Relaxed crystal structures

La2ZnFeO6 (R-3), relaxed in r2SCAN:
{"group": "R-3", "cell": {"a": 5.536, "c": 13.172}, "sites": [["La", "6c", 0, 0, 0.251], ["Zn", "3a", 0, 0, 0], ["Fe", "3b", 0, 0, 0.5], ["O", "18f", 0.0162, 0.4464, 0.2473]]}

La2IrO6 (P42/mnm), relaxed in r2SCAN:
{"group": "P4_2/mnm", "cell": {"a": 5.147, "c": 10.454}, "sites": [["Ir", "2a", 0, 0, 0], ["La", "4e", 0, 0, 0.3311], ["O", "4f", 0.2627, 0.2627, 0], ["O", "8j", 0.3205, 0.3205, 0.3622]]}
